Relaxed structures: Fddd Ag2SO4(001) on Fd-3m Si(111)

3 cells of Ag2SO4(001) on 7 of Si(111), with [3-10] along [2-31]; the film is strained by +1.6% and +0.1% in the plane and −0.7% along its normal. The learned potential PET-MAD placed the film on the substrate, for up to three pairs of terminations. DFT then relaxed up to 6 Å on each side of the interface, with the rest of the substrate held and the rest of the film rigid, and the same atoms of each slab alone.

The interface (36 Ag, 7 H, 72 O, 18 S and 112 Si atoms), relaxed in r2SCAN+rVV10:
245
Lattice="-1.9202 9.9774 0 -7.6806 -6.6516 0 0 0 57.6" pbc="T T F"
H -5.749 -3.32 7.041
H -7.669 0.006 7.041
H -3.829 0.006 7.041
H -9.589 3.332 7.041
H -5.749 3.332 7.041
H -1.909 3.332 7.041
H -3.829 6.657 7.041
Si -5.752 -3.322 8.535
Si -7.672 0.004 8.535
Si -3.832 0.004 8.535
Si -9.592 3.33 8.535
Si -5.752 3.33 8.535
Si -1.911 3.33 8.535
Si -3.832 6.655 8.535
Si -7.673 -2.215 9.291
Si -3.833 -2.215 9.291
Si -5.753 1.111 9.291
Si -1.913 1.111 9.291
Si -7.673 4.437 9.291
Si -3.833 4.437 9.291
Si -1.912 7.763 9.291
Si -7.671 -2.214 11.64
Si -3.831 -2.214 11.64
Si -5.751 1.112 11.64
Si -1.911 1.112 11.64
Si -7.671 4.438 11.64
Si -3.831 4.438 11.64
Si -1.911 7.764 11.64
Si -7.671 -4.431 12.419
Si -5.751 -1.106 12.419
Si -1.911 -1.106 12.419
Si -7.671 2.22 12.419
Si -3.831 2.22 12.419
Si -5.751 5.546 12.419
Si -1.91 5.546 12.419
Si -7.681 -4.434 14.766
Si -5.76 -1.109 14.766
Si -1.92 -1.109 14.766
Si -7.681 2.217 14.766
Si -3.84 2.217 14.766
Si -5.76 5.543 14.766
Si -1.92 5.543 14.766
Si -5.76 -3.326 15.55
Si -7.681 0 15.55
Si -3.84 0 15.55
Si 0 0 15.55
Si -5.76 3.326 15.55
Si -1.92 3.326 15.55
Si -3.84 6.652 15.55
Si -5.76 -3.326 17.902
Si -7.681 0 17.902
Si -3.84 0 17.902
Si 0 0 17.902
Si -5.76 3.326 17.902
Si -1.92 3.326 17.902
Si -3.84 6.652 17.902
Si -7.681 -2.217 18.686
Si -3.84 -2.217 18.686
Si -5.76 1.109 18.686
Si -1.92 1.109 18.686
Si -7.681 4.434 18.686
Si -3.84 4.434 18.686
Si -1.92 7.76 18.686
Si -7.681 -2.217 21.037
Si -3.84 -2.217 21.037
Si -5.76 1.109 21.037
Si -1.92 1.109 21.037
Si -7.681 4.434 21.037
Si -3.84 4.434 21.037
Si -1.92 7.76 21.037
Si -7.681 -4.434 21.821
Si -5.76 -1.109 21.821
Si -1.92 -1.109 21.821
Si -7.681 2.217 21.821
Si -3.84 2.217 21.821
Si -5.76 5.543 21.821
Si -1.92 5.543 21.821
Si -7.681 -4.434 24.173
Si -5.76 -1.109 24.173
Si -1.92 -1.109 24.173
Si -7.681 2.217 24.173
Si -3.84 2.217 24.173
Si -5.76 5.543 24.173
Si -1.92 5.543 24.173
Si -5.76 -3.326 24.957
Si -7.681 0 24.957
Si -3.84 0 24.957
Si 0 0 24.957
Si -5.76 3.326 24.957
Si -1.92 3.326 24.957
Si -3.84 6.652 24.957
Si -5.757 -3.321 27.292
Si -7.687 0.002 27.31
Si -3.819 -0.021 27.322
Si -0.009 0.007 27.332
Si -5.78 3.3 27.317
Si -1.937 3.292 27.305
Si -3.853 6.641 27.301
Si -7.701 -2.232 28.024
Si -3.841 -2.239 28.11
Si -5.745 1.073 28.105
Si -3.854 4.412 28.057
Si -7.681 4.452 28.097
Si -1.936 7.755 28.086
Si -1.925 1.1 28.176
Si -7.658 -2.227 30.349
Si -3.891 4.424 30.4
Si -1.982 7.791 30.445
Si -3.856 -2.257 30.463
Si -5.757 0.961 30.481
Si -7.614 4.467 30.468
Si -1.925 1.026 30.582
Si -7.655 2.205 30.958
Si -1.926 5.526 31.047
Si -7.66 -4.418 31.17
Si -3.878 2.204 31.191
Si -5.798 -1.249 31.352
Si -1.969 -1.185 31.403
Si -5.711 5.519 31.396
O -2.069 5.399 32.773
O -7.589 -4.028 32.873
O -3.995 2.466 32.947
Ag -3.607 -2.535 33.224
O -4.12 0.081 33.272
Ag -7.089 2.504 33.307
O -8.965 0.953 33.504
O -9.048 3.706 33.629
Ag -6.219 -1.577 33.707
Ag -5.128 4.795 33.74
Ag -1.475 -0.902 33.784
S -4.215 1.299 34.026
S -1.745 6.334 34.007
S -7.091 -4.891 34.102
Ag -2.075 3.48 34.211
O -5.77 -4.43 34.489
O -5.533 1.537 34.636
O -8.371 -1.054 34.719
O -2.987 6.38 34.764
O -3.143 1.481 34.996
O -0.416 2.022 35.13
O -6.31 -1.776 36.023
O -4.632 4.016 35.952
O -2.72 9.208 36.085
O -3.904 -1.617 36.193
O -7.962 2.74 36.208
O -2.255 3.895 36.528
Ag -6.76 4.801 36.856
Ag -3.943 7.179 36.934
S -5.16 -1.737 36.968
Ag -8.379 -0.736 37.021
Ag -6.019 1.55 37.022
S -9.22 2.629 36.996
Ag -2.688 0.522 37.06
S -3.632 3.92 37.067
Ag -7.616 -3.748 37.189
O -5.186 -2.998 37.773
O -9.195 1.378 37.813
O -3.901 2.682 37.848
O -7.435 -6.171 37.889
O -5.312 -0.574 37.884
O -3.785 5.11 37.941
O -8.414 -1.022 39.303
O -2.653 0.086 39.303
O -6.507 2.086 39.31
O -0.747 3.194 39.31
O -6.494 4.52 39.303
O -4.587 7.629 39.31
Ag -7.861 -5.626 40.193
Ag -5.123 -3.285 40.184
S -8.416 -2.237 40.156
S -2.656 -1.129 40.156
Ag -5.94 -0.083 40.193
Ag -8.964 1.15 40.184
Ag -3.203 2.258 40.184
S -6.496 3.306 40.156
Ag -4.02 5.46 40.193
O -7.192 -2.216 41.003
O -3.875 -1.148 41.012
O -1.432 -1.107 41.003
O -7.715 3.286 41.012
O -5.272 3.327 41.003
O -1.955 4.395 41.012
O -4.836 -3.915 42.454
O -8.676 0.52 42.454
O -6.234 0.558 42.46
O -2.916 1.629 42.454
O -0.474 1.666 42.46
O -4.314 6.101 42.46
Ag -6.901 -2.857 43.273
Ag -4.171 -0.51 43.279
S -7.457 0.536 43.309
S -1.697 1.645 43.309
Ag -4.981 2.686 43.273
Ag -8.011 3.925 43.279
Ag -2.251 5.033 43.279
S -5.537 6.079 43.309
Ag -3.061 8.229 43.273
O -3.611 -2.684 44.162
O -7.468 -0.685 44.153
O -1.707 0.424 44.153
O -7.451 1.751 44.162
O -1.691 2.859 44.162
O -5.547 4.858 44.153
O -6.494 -3.24 45.571
O -4.587 -0.132 45.578
O -4.574 2.303 45.571
O -8.428 4.303 45.578
O -2.667 5.411 45.578
O -2.653 7.846 45.571
S -6.499 -4.454 46.424
S -4.579 1.089 46.424
S -2.658 6.632 46.424
Ag -4.037 -2.259 46.533
Ag -7.034 -1.101 46.519
Ag -1.274 0.007 46.519
Ag -7.878 2.176 46.533
Ag -2.117 3.284 46.533
Ag -5.114 4.442 46.519
O -7.719 -4.469 47.278
O -5.276 -4.436 47.272
O -5.798 1.074 47.278
O -3.355 1.107 47.272
O -3.878 6.617 47.278
O -1.435 6.65 47.272
O -6.769 -1.7 48.854
O -4.294 -1.678 48.878
O -1.008 -0.592 48.854
O -8.134 2.756 48.878
O -4.849 3.843 48.854
O -2.374 3.865 48.878
Ag -8.018 -3.951 49.611
Ag -8.8 -0.552 49.597
Ag -3.04 0.556 49.597
Ag -6.098 1.592 49.611
Ag -6.88 4.991 49.597
Ag -4.178 7.135 49.611
S -5.54 -1.695 49.73
S -9.38 2.739 49.73
S -3.62 3.848 49.73
O -5.556 -2.929 50.545
O -3.635 2.614 50.545
O -1.715 8.157 50.545
O -7.463 -6.017 50.564
O -5.543 -0.474 50.564
O -3.622 5.069 50.564

The strained slab of Fddd Ag2SO4(001) alone (36 Ag, 72 O and 18 S atoms), relaxed in r2SCAN+rVV10:
126
Lattice="-1.9202 9.9774 0 -7.6806 -6.6516 0 0 0 30.72" pbc="T T F"
O -6.516 -3.325 6.561
O -4.656 -0.232 6.613
O -4.596 2.218 6.561
O -8.495 4.202 6.613
O -2.735 5.311 6.613
O -2.676 7.761 6.561
S -6.525 -4.532 7.415
S -4.605 1.011 7.415
S -2.684 6.554 7.415
Ag -3.993 -2.274 7.535
Ag -7.096 -1.266 7.504
Ag -1.335 -0.157 7.504
Ag -7.833 2.16 7.535
Ag -2.073 3.269 7.535
Ag -5.175 4.277 7.504
O -7.74 -4.505 8.308
O -5.267 -4.524 8.251
O -5.82 1.038 8.308
O -3.347 1.019 8.251
O -3.9 6.581 8.308
O -1.427 6.561 8.251
O -6.784 -1.698 9.827
O -4.342 -1.726 9.835
O -1.024 -0.589 9.827
O -8.182 2.709 9.835
O -4.864 3.845 9.827
O -2.422 3.817 9.835
Ag -8.005 -3.875 10.619
Ag -3.12 0.454 10.595
Ag -6.085 1.668 10.619
Ag -6.96 4.888 10.595
Ag -1.2 5.997 10.595
Ag -4.165 7.211 10.619
S -5.566 -1.714 10.685
S -9.406 2.72 10.685
S -3.646 3.829 10.685
O -7.446 -6.043 11.54
O -5.612 -2.936 11.53
O -5.527 -0.501 11.54
O -3.691 2.607 11.53
O -3.606 5.042 11.54
O -1.771 8.15 11.53
O -8.446 -1.048 12.938
O -2.685 0.061 12.938
O -6.539 2.06 12.945
O -0.779 3.168 12.945
O -6.525 4.495 12.938
O -4.619 7.603 12.945
Ag -5.155 -3.311 13.818
S -8.448 -2.263 13.79
S -2.688 -1.154 13.79
Ag -5.972 -0.109 13.827
Ag -0.212 1 13.827
Ag -8.995 1.124 13.818
Ag -3.235 2.232 13.818
S -6.528 3.28 13.79
Ag -4.052 5.434 13.827
O -7.224 -2.242 14.638
O -3.906 -1.174 14.646
O -1.464 -1.133 14.638
O -7.747 3.261 14.646
O -5.304 3.301 14.638
O -1.986 4.369 14.646
O -4.868 -3.94 16.089
O -8.708 0.494 16.089
O -6.266 0.532 16.095
O -2.948 1.603 16.089
O -0.505 1.641 16.095
O -4.346 6.075 16.095
Ag -6.933 -2.882 16.907
Ag -4.203 -0.535 16.913
S -7.489 0.51 16.944
S -1.729 1.619 16.944
Ag -5.013 2.661 16.907
Ag -8.043 3.899 16.913
Ag -2.283 5.008 16.913
S -5.569 6.053 16.944
Ag -3.093 8.204 16.907
O -3.643 -2.709 17.796
O -7.499 -0.71 17.788
O -1.739 0.398 17.788
O -7.483 1.725 17.796
O -1.723 2.834 17.796
O -5.579 4.833 17.788
O -6.525 -3.265 19.205
O -4.619 -0.157 19.212
O -4.605 2.278 19.205
O -8.459 4.277 19.212
O -2.699 5.386 19.212
O -2.685 7.821 19.205
S -6.53 -4.48 20.059
S -4.61 1.063 20.059
S -2.69 6.606 20.059
Ag -4.069 -2.284 20.167
Ag -7.066 -1.127 20.154
Ag -1.306 -0.018 20.154
Ag -7.91 2.15 20.167
Ag -2.149 3.259 20.167
Ag -5.146 4.416 20.154
O -7.75 -4.495 20.912
O -5.307 -4.461 20.907
O -5.83 1.048 20.912
O -3.387 1.082 20.907
O -3.91 6.591 20.912
O -1.467 6.625 20.907
O -6.801 -1.726 22.488
O -4.326 -1.703 22.512
O -1.04 -0.617 22.488
O -8.166 2.731 22.512
O -4.88 3.817 22.488
O -2.406 3.839 22.512
Ag -8.05 -3.977 23.245
Ag -8.832 -0.578 23.232
Ag -3.072 0.531 23.232
Ag -6.13 1.566 23.245
Ag -6.912 4.965 23.232
Ag -4.21 7.109 23.245
S -5.572 -1.721 23.364
S -9.412 2.714 23.364
S -3.651 3.822 23.364
O -7.495 -6.043 24.198
O -5.587 -2.955 24.179
O -5.574 -0.5 24.198
O -3.667 2.588 24.179
O -3.654 5.043 24.198
O -1.747 8.131 24.179
